Relaxed structures from a DFT study of the C11b MoSi2(110) / 7.1 C atoms per nm² / C11b MoSi2(110) junction

They can include metastable forms and reference structures, such as a clean host or a free molecule. Learned potentials proposed many of the starting structures, and made any amorphous part.

The stack (C5Mo39Si78), relaxed in r2SCAN under constraints:
122
Lattice="9.0347 0 0 4.4961 7.8366 0 0 0 36" pbc="T T F"
Si 1.114 0.645 6.5
Si 5.632 0.645 6.5
Mo 3.383 1.959 6.5
Mo 7.9 1.959 6.5
Si 5.651 3.273 6.5
Si 10.168 3.273 6.5
Si 3.362 4.564 6.5
Si 7.88 4.564 6.5
Mo 5.631 5.877 6.5
Mo 10.148 5.877 6.5
Si 7.899 7.191 6.5
Si 12.417 7.191 6.5
Mo 0 0 8.764
Mo 4.517 0 8.764
Si 2.268 1.314 8.764
Si 6.786 1.314 8.764
Si 4.497 2.604 8.764
Si 9.014 2.604 8.764
Mo 2.248 3.918 8.764
Mo 6.765 3.918 8.764
Si 4.516 5.232 8.764
Si 9.034 5.232 8.764
Si 6.745 6.523 8.764
Si 11.262 6.523 8.764
Si 1.131 0.642 11.01
Si 5.639 0.643 11.03
Mo 3.382 1.969 11.014
Mo 7.9 1.957 11.022
Si 5.664 3.282 10.998
Si 10.157 3.273 11.03
Si 3.347 4.574 11.027
Si 7.882 4.569 11.049
Mo 10.147 5.874 11.036
Si 12.421 7.172 11.013
Mo 5.639 5.874 11.053
Si 7.906 7.201 11.055
Si 4.367 2.728 13.127
Si 6.967 1.119 13.204
Mo 4.537 0.019 13.271
Si 2.267 1.299 13.345
Si 8.993 2.595 13.257
Mo 6.757 3.931 13.309
Mo 11.238 3.898 13.314
Si 4.495 5.248 13.333
Si 9.004 5.252 13.313
Si 6.788 6.523 13.319
Si 11.237 6.493 13.327
Mo 4.545 7.798 13.255
C 5.718 1.921 14.213
C 5.41 2.697 15.341
Si 1.236 0.624 15.54
Si 12.299 7.255 15.494
Mo 3.391 2.017 15.608
Si 3.384 4.603 15.638
Si 7.872 4.703 15.59
Mo 10.138 5.767 15.579
Mo 5.603 5.903 15.592
Si 8.061 7.292 15.622
Si 10.245 3.25 15.662
C 6.24 3.769 15.752
C 7.686 1.076 16.329
C 8.919 1.807 16.305
Si 6.652 1.418 17.824
Mo 4.517 0.027 17.935
Mo 0.067 0.089 17.866
Si 2.341 1.372 17.881
Si 4.52 2.657 17.861
Mo 6.745 4.045 17.87
Mo 11.298 3.991 17.909
Si 4.501 5.324 17.864
Si 9.029 5.298 17.881
Si 6.767 6.618 17.854
Si 11.243 6.581 17.867
Si 9.061 2.758 17.981
Si 1.137 0.73 20.133
Mo 7.913 2.037 20.121
Si 5.668 3.355 20.131
Si 3.389 4.646 20.145
Mo 5.645 5.961 20.131
Si 7.919 7.269 20.119
Si 12.428 7.284 20.113
Si 5.656 0.711 20.151
Mo 3.412 2.044 20.153
Si 10.206 3.346 20.177
Si 7.898 4.651 20.151
Mo 10.175 5.945 20.156
Mo 4.536 0.077 22.408
Mo 9.054 0.084 22.4
Si 2.289 1.389 22.405
Si 6.804 1.392 22.406
Si 4.521 2.684 22.402
Si 9.031 2.682 22.404
Mo 6.786 3.996 22.404
Mo 11.306 3.996 22.413
Si 4.537 5.315 22.398
Si 9.053 5.312 22.407
Si 6.765 6.605 22.395
Si 11.287 6.603 22.398
Si 1.136 0.724 24.665
Si 5.653 0.724 24.665
Mo 3.404 2.037 24.665
Mo 7.921 2.037 24.665
Si 5.672 3.351 24.665
Si 10.19 3.351 24.665
Si 3.384 4.642 24.665
Si 7.901 4.642 24.665
Mo 5.652 5.956 24.665
Mo 10.169 5.956 24.665
Si 7.92 7.269 24.665
Si 12.438 7.269 24.665
Mo 4.539 0.078 26.929
Mo 9.056 0.078 26.929
Si 2.29 1.392 26.929
Si 6.807 1.392 26.929
Si 4.518 2.683 26.929
Si 9.036 2.683 26.929
Mo 6.787 3.996 26.929
Mo 11.304 3.996 26.929
Si 4.538 5.31 26.929
Si 9.055 5.31 26.929
Si 6.766 6.601 26.929
Si 11.284 6.601 26.929

The stack (C5Mo39Si78), relaxed in r2SCAN under constraints:
122
Lattice="9.0347 0 0 4.4961 7.8366 0 0 0 36" pbc="T T F"
Si 1.114 0.645 6.5
Si 5.632 0.645 6.5
Mo 3.383 1.959 6.5
Mo 7.9 1.959 6.5
Si 5.651 3.273 6.5
Si 10.168 3.273 6.5
Si 3.362 4.564 6.5
Si 7.88 4.564 6.5
Mo 5.631 5.877 6.5
Mo 10.148 5.877 6.5
Si 7.899 7.191 6.5
Si 12.417 7.191 6.5
Mo 0 0 8.764
Mo 4.517 0 8.764
Si 2.268 1.314 8.764
Si 6.786 1.314 8.764
Si 4.497 2.604 8.764
Si 9.014 2.604 8.764
Mo 2.248 3.918 8.764
Mo 6.765 3.918 8.764
Si 4.516 5.232 8.764
Si 9.034 5.232 8.764
Si 6.745 6.523 8.764
Si 11.262 6.523 8.764
Si 5.624 0.627 10.994
Si 1.114 0.652 11.043
Mo 7.898 1.948 11.035
Mo 3.389 1.964 11.015
Si 5.64 3.281 11.044
Si 10.199 3.276 10.987
Si 3.371 4.564 11.043
Si 7.879 4.578 11.036
Mo 5.62 5.898 11.04
Mo 10.16 5.865 11.01
Si 7.898 7.186 11.046
Si 12.406 7.19 11.037
Si 9.046 2.691 13.126
Si 6.644 1.318 13.219
Mo 6.731 3.974 13.247
Mo 8.999 7.788 13.219
Mo 9.034 0.032 13.342
Si 2.317 1.296 13.285
Mo 2.246 3.901 13.286
Si 4.495 5.236 13.306
Si 9.015 5.224 13.308
Si 6.763 6.539 13.319
Si 11.237 6.49 13.307
Si 4.509 2.601 13.352
C 7.5 1.114 14.931
C 8.762 1.842 14.857
C 6.443 3.838 15.495
Si 3.48 4.482 15.546
Si 8.078 7.165 15.541
Si 1.279 0.51 15.624
Mo 3.361 1.957 15.571
C 10.639 3.443 15.587
Si 8.127 4.445 15.624
Mo 10.248 5.692 15.568
Mo 5.641 5.85 15.56
Si 12.341 7.185 15.65
Si 5.837 2.137 15.802
C 9.297 2.836 15.752
Si 9.034 2.535 17.712
Si 2.285 1.278 17.835
Si 4.473 2.605 17.841
Mo 2.265 3.884 17.798
Mo 6.749 3.903 17.809
Si 4.514 5.198 17.822
Si 6.806 6.506 17.804
Si 11.277 6.505 17.801
Mo 9.055 7.795 17.836
Si 6.854 1.237 17.876
Si 9.049 5.201 17.855
Mo 4.545 7.758 17.87
Si 1.149 0.616 20.093
Si 5.662 0.617 20.083
Mo 3.41 1.937 20.09
Mo 7.924 1.928 20.086
Si 5.679 3.235 20.085
Si 10.19 3.24 20.054
Si 3.393 4.534 20.083
Si 7.907 4.528 20.071
Mo 5.663 5.837 20.074
Mo 10.183 5.835 20.09
Si 12.439 7.149 20.093
Si 7.939 7.164 20.055
Si 2.297 1.28 22.345
Si 6.816 1.281 22.338
Si 4.529 2.574 22.347
Mo 2.278 3.885 22.347
Mo 6.796 3.887 22.349
Si 4.546 5.198 22.342
Si 9.061 5.198 22.337
Si 6.78 6.49 22.337
Si 11.293 6.491 22.348
Mo 4.528 7.804 22.347
Mo 9.042 7.804 22.347
Si 9.049 2.575 22.35
Si 1.145 0.613 24.607
Si 5.662 0.613 24.607
Mo 3.413 1.927 24.607
Mo 7.931 1.927 24.607
Si 5.682 3.241 24.607
Si 10.199 3.241 24.607
Si 3.393 4.532 24.607
Si 7.91 4.532 24.607
Mo 5.661 5.845 24.607
Mo 10.179 5.845 24.607
Si 7.93 7.159 24.607
Si 12.447 7.159 24.607
Si 2.299 1.282 26.871
Si 6.816 1.282 26.871
Si 4.527 2.572 26.871
Si 9.045 2.572 26.871
Mo 2.279 3.886 26.871
Mo 6.796 3.886 26.871
Si 4.547 5.2 26.871
Si 9.064 5.2 26.871
Si 6.776 6.491 26.871
Si 11.293 6.491 26.871
Mo 4.527 7.805 26.871
Mo 9.044 7.805 26.871

The stack (C5Mo39Si78), relaxed in r2SCAN under constraints:
122
Lattice="9.0347 0 0 4.4961 7.8366 0 0 0 36" pbc="T T F"
Si 1.114 0.645 6.5
Si 5.632 0.645 6.5
Mo 3.383 1.959 6.5
Mo 7.9 1.959 6.5
Si 5.651 3.273 6.5
Si 10.168 3.273 6.5
Si 3.362 4.564 6.5
Si 7.88 4.564 6.5
Mo 5.631 5.877 6.5
Mo 10.148 5.877 6.5
Si 7.899 7.191 6.5
Si 12.417 7.191 6.5
Mo 0 0 8.764
Mo 4.517 0 8.764
Si 2.268 1.314 8.764
Si 6.786 1.314 8.764
Si 4.497 2.604 8.764
Si 9.014 2.604 8.764
Mo 2.248 3.918 8.764
Mo 6.765 3.918 8.764
Si 4.516 5.232 8.764
Si 9.034 5.232 8.764
Si 6.745 6.523 8.764
Si 11.262 6.523 8.764
Si 1.119 0.636 11.029
Si 5.629 0.64 11.009
Mo 3.389 1.957 11.034
Mo 7.908 1.954 11.037
Si 5.654 3.284 11.03
Si 10.187 3.287 10.986
Si 7.88 4.573 11.019
Mo 10.146 5.872 11.037
Si 7.895 7.198 11.014
Si 12.413 7.187 11.009
Si 3.356 4.563 11.058
Mo 5.622 5.893 11.052
Si 9.188 2.494 13.091
Mo 6.744 3.981 13.234
Si 8.949 5.349 13.242
Si 2.332 1.305 13.341
Si 6.734 1.367 13.269
Si 4.518 2.64 13.276
Mo 2.248 3.888 13.314
Si 4.507 5.19 13.314
Si 6.736 6.531 13.312
Si 11.269 6.489 13.278
Mo 9.034 7.824 13.266
Mo 9.018 0.028 13.362
C 9.049 3.841 14.405
C 7.529 1.133 15.02
Si 1.31 0.546 15.446
Si 5.687 0.47 15.513
C 6.342 3.763 15.508
Mo 3.61 1.916 15.567
Si 7.983 2.873 15.638
C 5.203 3.011 15.627
Si 3.348 4.475 15.608
Mo 10.224 5.816 15.557
Mo 5.61 5.878 15.559
Si 7.943 7.038 15.59
Si 12.455 7.157 15.683
C 1.143 1.774 16.808
Si 9.115 5.151 17.799
Si 6.839 6.382 17.823
Si 11.36 6.383 17.837
Mo 9.12 7.769 17.828
Si 4.585 2.537 17.859
Mo 2.314 3.81 17.886
Mo 6.843 3.803 17.877
Si 4.548 5.154 17.865
Mo 4.595 7.701 17.945
Si 2.436 1.067 18.039
Si 6.876 1.187 17.964
Si 9.012 2.639 17.951
Mo 3.466 1.845 20.142
Mo 7.985 1.865 20.14
Si 5.736 3.173 20.139
Si 10.249 3.173 20.142
Si 3.435 4.447 20.1
Si 7.961 4.472 20.124
Mo 5.712 5.765 20.115
Mo 10.22 5.773 20.117
Si 7.99 7.071 20.136
Si 12.487 7.079 20.13
Si 1.192 0.535 20.173
Si 5.717 0.539 20.15
Si 2.353 1.206 22.407
Si 6.867 1.205 22.414
Si 4.582 2.502 22.418
Si 9.101 2.499 22.415
Mo 2.332 3.811 22.393
Mo 6.851 3.81 22.394
Si 4.597 5.122 22.392
Si 9.117 5.125 22.396
Si 6.826 6.412 22.401
Si 11.344 6.411 22.399
Mo 4.575 7.726 22.395
Mo 9.096 7.73 22.395
Si 1.198 0.537 24.662
Si 5.715 0.537 24.662
Mo 3.466 1.851 24.662
Mo 7.983 1.851 24.662
Si 5.734 3.165 24.662
Si 10.252 3.165 24.662
Si 3.446 4.456 24.662
Si 7.963 4.456 24.662
Mo 5.714 5.769 24.662
Mo 10.231 5.769 24.662
Si 7.982 7.083 24.662
Si 12.5 7.083 24.662
Si 2.352 1.206 26.926
Si 6.869 1.206 26.926
Si 4.58 2.497 26.926
Si 9.098 2.497 26.926
Mo 2.331 3.81 26.926
Mo 6.849 3.81 26.926
Si 4.6 5.124 26.926
Si 9.117 5.124 26.926
Si 6.828 6.415 26.926
Si 11.346 6.415 26.926
Mo 4.579 7.729 26.926
Mo 9.097 7.729 26.926

The stack (C5Mo39Si78), relaxed in r2SCAN under constraints:
122
Lattice="9.0347 0 0 4.4961 7.8366 0 0 0 36" pbc="T T F"
Si 1.114 0.645 6.5
Si 5.632 0.645 6.5
Mo 3.383 1.959 6.5
Mo 7.9 1.959 6.5
Si 5.651 3.273 6.5
Si 10.168 3.273 6.5
Si 3.362 4.564 6.5
Si 7.88 4.564 6.5
Mo 5.631 5.877 6.5
Mo 10.148 5.877 6.5
Si 7.899 7.191 6.5
Si 12.417 7.191 6.5
Mo 0 0 8.764
Mo 4.517 0 8.764
Si 2.268 1.314 8.764
Si 6.786 1.314 8.764
Si 4.497 2.604 8.764
Si 9.014 2.604 8.764
Mo 2.248 3.918 8.764
Mo 6.765 3.918 8.764
Si 4.516 5.232 8.764
Si 9.034 5.232 8.764
Si 6.745 6.523 8.764
Si 11.262 6.523 8.764
Si 1.124 0.646 11.013
Si 5.632 0.649 11.04
Mo 3.379 1.962 11.024
Mo 7.906 1.952 10.993
Si 5.648 3.274 11.039
Si 10.168 3.273 11.042
Si 3.364 4.561 11.02
Si 7.89 4.571 11.025
Mo 5.63 5.886 11.023
Mo 10.145 5.867 11.045
Si 7.905 7.188 11.047
Si 12.407 7.186 11.013
Si 8.964 2.6 13.231
Mo 6.72 3.901 13.213
Mo 4.509 7.811 13.224
Mo 4.553 0.022 13.337
Si 2.257 1.292 13.278
Si 6.824 1.348 13.266
Si 4.508 2.605 13.298
Mo 2.233 3.893 13.35
Si 4.508 5.227 13.278
Si 6.769 6.491 13.324
Si 11.274 6.535 13.282
Si 8.978 5.183 13.393
Si 1.099 0.746 15.472
Si 5.842 3.361 15.532
C 10.766 3.611 15.473
Si 12.413 7.034 15.482
Si 5.611 0.643 15.602
Mo 3.372 1.965 15.568
Si 3.525 4.483 15.553
Mo 10.208 5.847 15.574
Mo 5.58 5.927 15.572
Si 7.936 7.03 15.566
C 8.602 1.765 16.011
C 9.596 3.919 16.196
C 7.514 0.871 16.253
C 8.415 3.115 16.384
Si 2.26 1.255 17.812
Si 4.507 2.585 17.819
Mo 2.233 3.884 17.834
Si 4.537 5.183 17.834
Si 6.728 6.486 17.787
Si 6.676 1.273 17.941
Mo 6.785 3.865 17.855
Si 8.975 5.281 17.858
Si 11.253 6.458 17.903
Mo 4.462 7.766 17.911
Mo 9.002 7.806 17.875
Si 9.107 2.52 18.096
Si 1.114 0.585 20.117
Mo 3.37 1.928 20.108
Mo 7.886 1.904 20.143
Si 5.654 3.227 20.095
Si 3.367 4.528 20.122
Si 7.876 4.517 20.14
Mo 5.633 5.822 20.111
Mo 10.141 5.826 20.137
Si 7.882 7.145 20.116
Si 12.408 7.136 20.138
Si 5.608 0.592 20.158
Si 10.186 3.251 20.192
Si 2.264 1.266 22.39
Si 6.775 1.266 22.412
Si 4.492 2.561 22.386
Si 9.008 2.553 22.411
Mo 2.246 3.874 22.396
Mo 6.76 3.869 22.392
Si 4.517 5.183 22.388
Si 9.023 5.187 22.407
Si 6.738 6.475 22.39
Si 11.258 6.476 22.402
Mo 4.493 7.789 22.39
Mo 9.003 7.79 22.389
Si 1.108 0.599 24.658
Si 5.625 0.599 24.658
Mo 3.376 1.913 24.658
Mo 7.894 1.913 24.658
Si 5.645 3.227 24.658
Si 10.162 3.227 24.658
Si 3.356 4.517 24.658
Si 7.873 4.517 24.658
Mo 5.624 5.831 24.658
Mo 10.142 5.831 24.658
Si 7.893 7.145 24.658
Si 12.41 7.145 24.658
Si 2.262 1.267 26.922
Si 6.779 1.267 26.922
Si 4.491 2.558 26.922
Si 9.008 2.558 26.922
Mo 2.242 3.872 26.922
Mo 6.759 3.872 26.922
Si 4.51 5.186 26.922
Si 9.028 5.186 26.922
Si 6.739 6.476 26.922
Si 11.256 6.476 26.922
Mo 4.49 7.79 26.922
Mo 9.007 7.79 26.922

The stack (C5Mo39Si78), relaxed in r2SCAN under constraints:
122
Lattice="9.0347 0 0 4.4961 7.8366 0 0 0 36" pbc="T T F"
Si 1.114 0.645 6.5
Si 5.632 0.645 6.5
Mo 3.383 1.959 6.5
Mo 7.9 1.959 6.5
Si 5.651 3.273 6.5
Si 10.168 3.273 6.5
Si 3.362 4.564 6.5
Si 7.88 4.564 6.5
Mo 5.631 5.877 6.5
Mo 10.148 5.877 6.5
Si 7.899 7.191 6.5
Si 12.417 7.191 6.5
Mo 0 0 8.764
Mo 4.517 0 8.764
Si 2.268 1.314 8.764
Si 6.786 1.314 8.764
Si 4.497 2.604 8.764
Si 9.014 2.604 8.764
Mo 2.248 3.918 8.764
Mo 6.765 3.918 8.764
Si 4.516 5.232 8.764
Si 9.034 5.232 8.764
Si 6.745 6.523 8.764
Si 11.262 6.523 8.764
Si 5.624 0.622 11.006
Si 1.124 0.652 11.036
Mo 3.386 1.953 11.036
Mo 7.894 1.972 11.032
Si 5.641 3.28 11.017
Si 10.195 3.26 11.003
Si 3.358 4.557 11.033
Si 7.888 4.59 10.987
Mo 5.633 5.88 11.038
Mo 10.145 5.865 11.017
Si 12.413 7.199 11.036
Si 7.9 7.196 11.065
Si 6.686 1.377 13.21
Si 9.01 2.744 13.162
Si 11.234 6.452 13.249
Mo 4.497 7.802 13.245
Si 4.492 2.604 13.291
Mo 2.243 3.884 13.321
Mo 6.71 3.986 13.267
Si 4.478 5.249 13.285
Si 9.016 5.243 13.338
Mo 9.053 7.818 13.32
Si 2.311 1.277 13.408
Si 6.73 6.562 13.359
C 8.932 1.71 14.708
C 7.698 0.999 14.755
C 6.065 3.69 15.222
Si 12.395 7.084 15.457
Si 7.849 7.164 15.539
Mo 3.587 1.878 15.635
Si 10.182 2.738 15.595
Si 3.383 4.478 15.572
Si 7.915 4.523 15.56
Mo 5.659 5.74 15.587
Mo 10.193 5.797 15.591
Si 5.875 0.699 15.743
C 5.656 2.663 16.091
C 4.48 7.427 16.907
Si 6.735 2.31 17.708
Si 2.239 2.351 17.768
Mo 4.491 3.681 17.798
Mo 9.017 3.666 17.759
Si 11.261 4.964 17.797
Si 8.986 6.33 17.781
Mo 6.699 7.552 17.844
Si 4.454 0.936 17.868
Si 8.921 1.196 17.867
Si 6.788 4.947 17.862
Mo 11.23 7.576 17.933
Si 4.598 6.078 18.11
Mo 1.093 1.694 20.041
Mo 5.615 1.691 20.05
Si 3.35 0.369 20.086
Si 7.872 0.375 20.101
Si 3.373 3.004 20.057
Si 7.885 3.016 20.071
Si 5.612 4.263 20.108
Si 10.118 4.299 20.069
Mo 3.35 5.585 20.135
Mo 7.874 5.605 20.077
Si 5.632 6.932 20.138
Si 10.134 6.902 20.084
Si 4.512 1.045 22.343
Mo 4.487 3.641 22.347
Mo 9.004 3.64 22.337
Mo 6.737 7.57 22.347
Mo 11.249 7.568 22.346
Si 9.025 1.046 22.351
Si 2.22 2.332 22.355
Si 6.733 2.329 22.352
Si 6.759 4.958 22.358
Si 11.265 4.953 22.373
Si 4.464 6.248 22.365
Si 8.984 6.249 22.359
Si 3.352 0.373 24.613
Si 7.869 0.373 24.613
Mo 1.103 1.686 24.613
Mo 5.62 1.686 24.613
Si 3.372 3 24.613
Si 7.889 3 24.613
Si 5.6 4.291 24.613
Si 10.117 4.291 24.613
Mo 3.351 5.605 24.613
Mo 7.868 5.605 24.613
Si 5.62 6.918 24.613
Si 10.137 6.918 24.613
Si 4.506 1.041 26.877
Si 9.024 1.041 26.877
Si 2.217 2.332 26.877
Si 6.735 2.332 26.877
Mo 4.486 3.645 26.877
Mo 9.003 3.645 26.877
Si 6.754 4.959 26.877
Si 11.272 4.959 26.877
Si 4.465 6.25 26.877
Si 8.983 6.25 26.877
Mo 6.734 7.564 26.877
Mo 11.251 7.564 26.877

The stack (C5Mo43Si86), relaxed in r2SCAN under constraints:
134
Lattice="9.0347 0 0 4.4961 7.8366 0 0 0 36" pbc="T T F"
Si 1.114 0.645 6.5
Si 5.632 0.645 6.5
Mo 3.383 1.959 6.5
Mo 7.9 1.959 6.5
Si 5.651 3.273 6.5
Si 10.168 3.273 6.5
Si 3.362 4.564 6.5
Si 7.88 4.564 6.5
Mo 5.631 5.877 6.5
Mo 10.148 5.877 6.5
Si 7.899 7.191 6.5
Si 12.417 7.191 6.5
Mo 0 0 8.764
Mo 4.517 0 8.764
Si 2.268 1.314 8.764
Si 6.786 1.314 8.764
Si 4.497 2.604 8.764
Si 9.014 2.604 8.764
Mo 2.248 3.918 8.764
Mo 6.765 3.918 8.764
Si 4.516 5.232 8.764
Si 9.034 5.232 8.764
Si 6.745 6.523 8.764
Si 11.262 6.523 8.764
Si 1.106 0.645 11.019
Si 5.63 0.643 11.015
Mo 3.38 1.96 11.028
Mo 7.897 1.963 11.044
Si 5.659 3.275 11.02
Si 10.162 3.273 11.01
Si 3.359 4.563 11.016
Si 7.881 4.564 11.014
Mo 5.634 5.877 11.041
Mo 10.15 5.874 11.032
Si 7.902 7.19 11.025
Si 12.421 7.196 11.019
Si 4.504 2.58 13.246
Mo 9.035 0.014 13.324
Si 2.238 1.297 13.256
Si 6.797 1.308 13.304
Si 9.014 2.614 13.321
Mo 6.761 3.917 13.338
Mo 11.272 3.925 13.287
Si 4.541 5.245 13.258
Si 9.028 5.233 13.291
Si 6.74 6.526 13.319
Si 11.266 6.545 13.27
Mo 9.017 7.812 13.291
Si 3.299 4.847 15.305
Mo 3.397 1.907 15.4
Si 5.714 3.096 15.45
Si 5.65 0.647 15.544
Mo 10.158 5.935 15.533
Si 7.897 7.159 15.516
Si 1.154 0.718 15.581
Mo 7.892 2.005 15.638
Si 10.189 3.245 15.578
Si 7.916 4.601 15.621
Mo 5.628 5.879 15.614
Si 12.423 7.263 15.633
C 4.305 3.772 16.398
C 3.43 3.054 17.3
C 3.8 1.684 17.57
Mo 2.387 0.064 17.758
Si 9.239 1.438 17.82
Mo 9.218 4.003 17.841
Si 6.929 5.345 17.848
Si 4.534 6.578 17.847
Si 9.088 6.623 17.796
Mo 6.818 0.111 17.862
Si 6.689 2.623 17.94
Si 11.343 5.492 17.859
C 2.356 3.707 17.985
C 5.061 1.609 18.275
Si 2.388 1.436 19.946
Si 4.655 5.251 19.884
Mo 0.138 0.096 20.029
Mo 4.692 0.109 19.992
Si 4.694 2.738 19.969
Si 9.222 2.658 20.033
Mo 6.938 4.021 20.011
Si 9.143 5.362 20.043
Si 6.928 6.644 20.043
Si 6.966 1.394 20.135
Mo 2.381 3.977 20.088
Si 11.468 6.605 20.079
Si 1.292 0.738 22.248
Mo 5.801 5.963 22.241
Si 5.781 0.746 22.283
Mo 3.551 2.052 22.259
Mo 8.072 2.055 22.285
Si 5.82 3.36 22.265
Si 10.323 3.355 22.287
Si 3.543 4.665 22.261
Si 8.05 4.654 22.283
Mo 10.304 5.979 22.251
Si 8.059 7.299 22.27
Si 12.595 7.276 22.283
Mo 0.168 0.091 24.53
Mo 4.684 0.088 24.533
Si 2.437 1.408 24.529
Si 6.95 1.406 24.542
Si 4.658 2.698 24.528
Si 9.183 2.695 24.549
Mo 2.414 4.016 24.528
Mo 6.931 4.012 24.532
Si 4.685 5.325 24.535
Si 9.198 5.326 24.543
Si 6.908 6.614 24.526
Si 11.429 6.615 24.54
Si 1.28 0.737 26.795
Si 5.798 0.737 26.795
Mo 3.549 2.051 26.795
Mo 8.066 2.051 26.795
Si 5.817 3.364 26.795
Si 10.334 3.364 26.795
Si 3.528 4.655 26.795
Si 8.046 4.655 26.795
Mo 5.797 5.969 26.795
Mo 10.314 5.969 26.795
Si 8.065 7.283 26.795
Si 12.582 7.283 26.795
Mo 0.166 0.091 29.059
Mo 4.683 0.091 29.059
Si 2.434 1.405 29.059
Si 6.952 1.405 29.059
Si 4.663 2.696 29.059
Si 9.18 2.696 29.059
Mo 2.414 4.01 29.059
Mo 6.931 4.01 29.059
Si 4.682 5.324 29.059
Si 9.2 5.324 29.059
Si 6.911 6.614 29.059
Si 11.428 6.614 29.059

One of the parted halves (C4Mo19Si38), relaxed in r2SCAN with the first 24 atoms held:
61
Lattice="9.0347 0 0 4.4961 7.8366 0 0 0 36" pbc="T T F"
Si 1.114 0.645 6.5
Si 5.632 0.645 6.5
Mo 3.383 1.959 6.5
Mo 7.9 1.959 6.5
Si 5.651 3.273 6.5
Si 10.168 3.273 6.5
Si 3.362 4.564 6.5
Si 7.88 4.564 6.5
Mo 5.631 5.877 6.5
Mo 10.148 5.877 6.5
Si 7.899 7.191 6.5
Si 12.417 7.191 6.5
Mo 0 0 8.764
Mo 4.517 0 8.764
Si 2.268 1.314 8.764
Si 6.786 1.314 8.764
Si 4.497 2.604 8.764
Si 9.014 2.604 8.764
Mo 2.248 3.918 8.764
Mo 6.765 3.918 8.764
Si 4.516 5.232 8.764
Si 9.034 5.232 8.764
Si 6.745 6.523 8.764
Si 11.262 6.523 8.764
Si 5.633 0.644 11.025
Si 1.11 0.655 11.021
Mo 3.386 1.962 11.02
Mo 7.895 1.96 11.005
Si 5.653 3.274 11.024
Si 10.151 3.267 11.049
Si 3.363 4.565 11.034
Si 7.888 4.559 11.043
Mo 5.629 5.875 11.038
Mo 10.151 5.875 11.011
Si 7.897 7.192 11.04
Si 12.407 7.187 11.019
Si 6.798 1.32 13.215
Mo 9.028 0.012 13.261
Si 2.257 1.311 13.259
Si 4.514 2.594 13.273
Mo 6.77 3.923 13.291
Mo 11.26 3.904 13.276
Si 4.486 5.211 13.318
Si 9.043 5.253 13.279
Si 6.741 6.526 13.293
Si 11.266 6.556 13.307
Mo 9.016 7.819 13.273
Si 8.981 2.589 13.422
Si 1.202 0.601 15.449
Mo 3.465 1.927 15.399
Si 8.143 4.322 15.457
Mo 5.606 5.854 15.46
Mo 10.174 5.96 15.451
Si 7.865 7.044 15.518
Si 12.482 7.004 15.53
Si 10.292 3.254 15.59
Si 3.354 4.504 15.567
C 4.971 0.193 15.765
C 6.376 3.876 15.752
C 5.717 2.671 15.945
C 5.444 1.425 16.152

One of the parted halves (CMo20Si40), relaxed in r2SCAN with the first 24 atoms held:
61
Lattice="9.0347 0 0 4.4961 7.8366 0 0 0 36" pbc="T T F"
Si 1.135 0.67 24.605
Si 5.653 0.67 24.605
Mo 3.404 1.984 24.605
Mo 7.921 1.984 24.605
Si 5.672 3.297 24.605
Si 10.19 3.297 24.605
Si 3.384 4.588 24.605
Si 7.901 4.588 24.605
Mo 5.652 5.902 24.605
Mo 10.169 5.902 24.605
Si 7.92 7.216 24.605
Si 12.438 7.216 24.605
Mo 0.021 0.025 26.869
Mo 4.539 0.025 26.869
Si 2.29 1.338 26.869
Si 6.807 1.338 26.869
Si 4.518 2.629 26.869
Si 9.036 2.629 26.869
Mo 2.269 3.943 26.869
Mo 6.787 3.943 26.869
Si 4.538 5.257 26.869
Si 9.055 5.257 26.869
Si 6.766 6.547 26.869
Si 11.284 6.547 26.869
C 6.8 0.022 16.938
Si 6.792 1.605 17.742
Si 11.303 6.275 17.742
Si 2.315 1.268 17.841
Si 4.497 2.656 17.83
Si 9.024 2.672 17.807
Si 4.563 5.225 17.83
Si 9.07 5.209 17.807
Si 6.745 6.613 17.842
Mo 4.615 0.047 17.885
Mo 2.264 3.861 17.938
Mo 6.796 4.02 17.938
Mo 13.48 7.834 17.885
Si 1.129 0.67 20.049
Si 5.66 0.671 20.043
Si 7.931 7.212 20.049
Si 12.435 7.21 20.043
Mo 3.405 1.972 20.112
Mo 7.918 1.992 20.097
Si 5.67 3.304 20.073
Si 10.185 3.283 20.077
Si 3.389 4.577 20.073
Si 7.909 4.598 20.077
Mo 5.655 5.91 20.112
Mo 10.177 5.89 20.098
Si 2.283 1.329 22.335
Si 6.802 1.334 22.333
Si 4.527 2.628 22.341
Si 9.039 2.628 22.337
Si 4.531 5.255 22.341
Si 9.054 5.255 22.336
Si 11.29 6.55 22.333
Si 6.775 6.554 22.335
Mo 0.018 0.023 22.353
Mo 4.544 0.024 22.353
Mo 2.27 3.94 22.357
Mo 6.788 3.943 22.357

One of the parted halves (CMo16Si32), relaxed in r2SCAN with the first 24 atoms held:
49
Lattice="9.0347 0 0 4.4961 7.8366 0 0 0 36" pbc="T T F"
Si 1.114 0.645 6.5
Si 5.632 0.645 6.5
Mo 3.383 1.959 6.5
Mo 7.9 1.959 6.5
Si 5.651 3.273 6.5
Si 10.168 3.273 6.5
Si 3.362 4.564 6.5
Si 7.88 4.564 6.5
Mo 5.631 5.877 6.5
Mo 10.148 5.877 6.5
Si 7.899 7.191 6.5
Si 12.417 7.191 6.5
Mo 0 0 8.764
Mo 4.517 0 8.764
Si 2.268 1.314 8.764
Si 6.786 1.314 8.764
Si 4.497 2.604 8.764
Si 9.014 2.604 8.764
Mo 2.248 3.918 8.764
Mo 6.765 3.918 8.764
Si 4.516 5.232 8.764
Si 9.034 5.232 8.764
Si 6.745 6.523 8.764
Si 11.262 6.523 8.764
Si 1.111 0.653 11.036
Mo 3.392 1.954 10.996
Mo 7.891 1.964 10.996
Si 10.173 3.265 11.036
Si 3.378 4.565 11.032
Mo 5.626 5.887 11.007
Mo 10.154 5.868 11.008
Si 12.402 7.189 11.033
Si 5.631 0.638 11.06
Si 5.652 3.279 11.061
Si 7.886 4.566 11.062
Si 7.893 7.189 11.062
Mo 8.964 0.034 13.168
Mo 2.322 3.885 13.168
Mo 6.826 3.972 13.221
Mo 8.956 7.783 13.222
Si 2.255 1.35 13.28
Si 6.741 1.37 13.27
Si 4.544 2.549 13.271
Si 9.03 2.569 13.28
Si 4.485 5.268 13.303
Si 11.296 6.486 13.304
Si 9.26 5.081 13.359
Si 6.521 6.673 13.357
C 7.89 5.877 14.161
